Relaxed point defects in Sr2YCu3O7 (Pmmm)

Each is one defect in a periodic cell, named by the atoms that it adds and removes. Nearby atoms may have rearranged, and its site needn't be the most stable one. Unless it was free, the lattice is the bulk crystal's, which may come from another functional.

One interstitial O atom (Cu12O29Sr8Y4), relaxed in r2SCAN with the lattice free:
53
Lattice="-7.4578 -0.0001 0.0005 -14.9155 7.6164 0 14.9162 -11.4231 -11.4499" pbc="T T T"
Y 3.629 -7.507 -11.445
Y 0.064 -3.901 -11.445
O 7.451 -9.613 -10.037
O 11.158 -9.413 -10.042
O 5.669 -7.604 -10.016
O -1.97 -3.804 -10.027
O 1.767 -7.684 -9.863
O -0.075 -5.618 -9.85
O -5.523 -3.725 -9.857
Cu 5.574 -9.513 -9.787
O 3.763 -5.79 -9.845
Cu 9.304 -9.512 -9.705
Cu -1.885 -5.703 -9.674
Cu 1.845 -5.704 -9.581
Sr 3.72 -7.628 -7.819
Sr 7.414 -7.618 -7.823
Sr -3.732 -3.788 -7.818
Sr -0.031 -3.782 -7.819
O 1.784 -5.706 -7.625
O -1.914 -1.898 -7.592
O 5.528 -5.703 -7.542
O -5.648 -1.894 -7.531
Cu 1.924 -5.705 -5.749
O -1.574 -3.8 -5.728
O 2.165 -3.801 -5.73
Cu -5.535 -1.894 -5.705
Cu -1.832 -1.897 -5.744
O -9.041 0.008 -5.729
O -5.281 0.009 -5.73
Cu -9.289 1.913 -5.713
O -1.931 -1.896 -3.915
O -13.107 1.91 -3.924
O -9.371 1.914 -3.865
O -5.673 -1.894 -3.83
Sr -7.505 0.018 -3.633
Sr -3.738 0.028 -3.636
Sr -14.948 3.799 -3.636
Sr -11.189 3.805 -3.638
Cu -13.072 5.721 -1.876
Cu -5.613 1.913 -1.753
Cu -16.801 5.72 -1.781
Cu -9.342 1.913 -1.672
O -5.695 0.084 -1.594
O -12.979 3.742 -1.601
O -14.991 5.632 -1.606
O -18.611 5.809 -1.612
O -1.787 0.004 -1.443
O -11.217 1.809 -1.423
O -7.465 2.017 -1.423
O -9.431 3.822 -1.433
Y -14.852 3.916 -0.011
O -13.071 5.72 -0.003
Y -18.745 7.525 -0.012

One O vacancy (Cu24O55Sr16Y8), relaxed in r2SCAN:
103
Lattice="7.4009 -7.6795 0 11.1014 3.8397 0 3.7005 -7.6795 11.3619" pbc="T T T"
Y 3.697 -3.834 0.006
Y 7.401 -3.84 0
Y 3.7 0 0
Y 7.401 -0.005 0.014
Y 11.104 -0.001 0.019
O 9.246 -7.678 1.421
O 7.394 -5.76 1.426
O 11.105 -5.764 1.413
O 14.802 -5.76 1.398
O 16.646 -3.835 1.447
O 3.705 -1.914 1.427
O 7.406 -1.925 1.405
O 11.101 -1.926 1.397
O 14.795 -1.917 1.412
O 11.096 1.927 1.426
O 9.255 -3.851 1.486
O 5.549 -3.839 1.467
O 12.955 -3.842 1.454
O 5.554 -0.003 1.488
O 9.253 0 1.493
O 12.95 0.011 1.505
Cu 5.541 -5.755 1.697
Cu 9.25 -5.768 1.703
Cu 12.955 -5.759 1.692
Cu 16.647 -5.756 1.692
Cu 1.849 -1.908 1.71
Cu 5.558 -1.925 1.706
Cu 9.256 -1.927 1.704
Cu 12.947 -1.919 1.702
Sr 7.327 -7.671 3.525
Sr 11.174 -7.685 3.53
Sr 14.844 -7.67 3.602
Sr 3.698 -3.85 3.636
Sr 7.397 -3.834 3.636
Sr 11.097 -3.845 3.627
Sr 14.755 -3.846 3.59
Sr 11.097 0.006 3.633
O 5.505 -5.763 3.836
O 12.976 -5.783 3.835
O 16.619 -5.72 3.835
O 12.924 -1.954 3.837
O 5.594 -1.923 3.837
O 9.271 -1.898 3.839
O 9.247 -9.433 3.896
O 9.253 -5.915 3.891
Cu 9.249 -9.659 5.682
Cu 12.929 -9.592 5.681
O 5.864 -7.654 5.687
O 12.638 -7.705 5.675
O 16.573 -7.608 5.671
Cu 5.573 -5.767 5.681
Cu 12.939 -5.802 5.681
Cu 9.253 -5.7 5.679
Cu 16.665 -5.717 5.68
O 13.031 -3.912 5.691
O 5.551 -3.84 5.681
O 9.25 -3.761 5.687
Cu 12.947 -1.961 5.68
Cu 9.256 -1.879 5.682
O 12.953 -0.079 5.675
O 12.997 -9.596 7.526
O 16.68 -9.565 7.525
O 9.249 -9.444 7.471
O 9.255 -5.926 7.466
O 5.508 -5.756 7.524
O 12.985 -5.799 7.527
O 16.627 -5.737 7.527
O 12.932 -1.941 7.523
Sr 11.105 -11.525 7.726
Sr 18.507 -7.674 7.735
Sr 7.403 -3.829 7.726
Sr 11.106 -3.846 7.729
Sr 7.328 -7.674 7.831
Sr 11.175 -7.688 7.837
Sr 14.849 -7.673 7.772
Sr 14.759 -3.849 7.76
Cu 9.253 -9.591 9.659
Cu 12.962 -9.604 9.665
Cu 16.656 -9.601 9.66
Cu 20.348 -9.592 9.658
Cu 5.543 -5.754 9.656
Cu 9.252 -5.771 9.652
Cu 12.956 -5.763 9.669
Cu 16.648 -5.76 9.669
O 9.247 -11.508 9.876
O 12.953 -11.52 9.895
O 16.654 -11.53 9.857
O 7.397 -9.595 9.949
O 11.109 -9.599 9.936
O 5.548 -7.677 9.874
O 9.257 -7.681 9.941
O 12.957 -7.684 9.915
O 16.648 -7.678 9.908
O 7.396 -5.766 9.935
O 11.106 -5.766 9.936
O 12.95 -3.84 9.869
O 11.097 -13.434 9.957
O 14.808 -9.602 9.95
O 18.502 -9.594 9.965
O 14.802 -5.76 9.964
Y 18.5 -11.518 11.343
Y 3.701 -7.675 11.348
Y 14.805 -11.525 11.356
